Relaxed crystal structures

SrSmCoO4 (I4mm), relaxed in r2SCAN:
{"group": "I4mm", "cell": {"a": 3.748, "c": 12.108}, "sites": [["Sr", "2a", 0, 0, 0], ["Sm", "2a", 0, 0, 0.2796], ["Co", "2a", 0, 0, 0.6369], ["O", "2a", 0, 0, 0.4733], ["O", "2a", 0, 0, 0.8009], ["O", "4b", 0, 0.5, 0.1524]]}

CaSmCoO4 (I4mm), relaxed in r2SCAN:
{"group": "I4mm", "cell": {"a": 3.701, "c": 11.815}, "sites": [["Ca", "2a", 0, 0, 0], ["Sm", "2a", 0, 0, 0.2796], ["Co", "2a", 0, 0, 0.633], ["O", "2a", 0, 0, 0.4723], ["O", "2a", 0, 0, 0.8059], ["O", "4b", 0, 0.5, 0.1459]]}

NaSmMnO4 (I4mm), relaxed in r2SCAN:
{"group": "I4mm", "cell": {"a": 3.69, "c": 11.845}, "sites": [["Na", "2a", 0, 0, 0], ["Sm", "2a", 0, 0, 0.2911], ["Mn", "2a", 0, 0, 0.6339], ["O", "2a", 0, 0, 0.4818], ["O", "2a", 0, 0, 0.8072], ["O", "4b", 0, 0.5, 0.1533]]}

LiSmMnO4 (I4mm), relaxed in r2SCAN:
{"group": "I4mm", "cell": {"a": 3.669, "c": 11.693}, "sites": [["Li", "2a", 0, 0, 0], ["Sm", "2a", 0, 0, 0.3082], ["Mn", "2a", 0, 0, 0.6501], ["O", "2a", 0, 0, 0.4989], ["O", "2a", 0, 0, 0.8327], ["O", "4b", 0, 0.5, 0.1708]]}

LiSmSiO4 (I-4), relaxed in r2SCAN:
{"group": "I-4", "cell": {"a": 5.076, "c": 6.226}, "sites": [["Si", "2a", 0, 0, 0], ["Sm", "2b", 0, 0, 0.5], ["Li", "2c", 0, 0.5, 0.25], ["O", "8g", 0.1729, 0.1993, 0.1502]]}

NaSmNiO4 (I4mm), relaxed in r2SCAN:
{"group": "I4mm", "cell": {"a": 3.66, "c": 11.84}, "sites": [["Na", "2a", 0, 0, 0], ["Sm", "2a", 0, 0, 0.2886], ["Ni", "2a", 0, 0, 0.6302], ["O", "2a", 0, 0, 0.4779], ["O", "2a", 0, 0, 0.8022], ["O", "4b", 0, 0.5, 0.1548]]}

CaSmNiO4 (I4mm), relaxed in r2SCAN:
{"group": "I4mm", "cell": {"a": 3.716, "c": 11.924}, "sites": [["Ca", "2a", 0, 0, 0], ["Sm", "2a", 0, 0, 0.28], ["Ni", "2a", 0, 0, 0.635], ["O", "2a", 0, 0, 0.4695], ["O", "2a", 0, 0, 0.8083], ["O", "4b", 0, 0.5, 0.145]]}
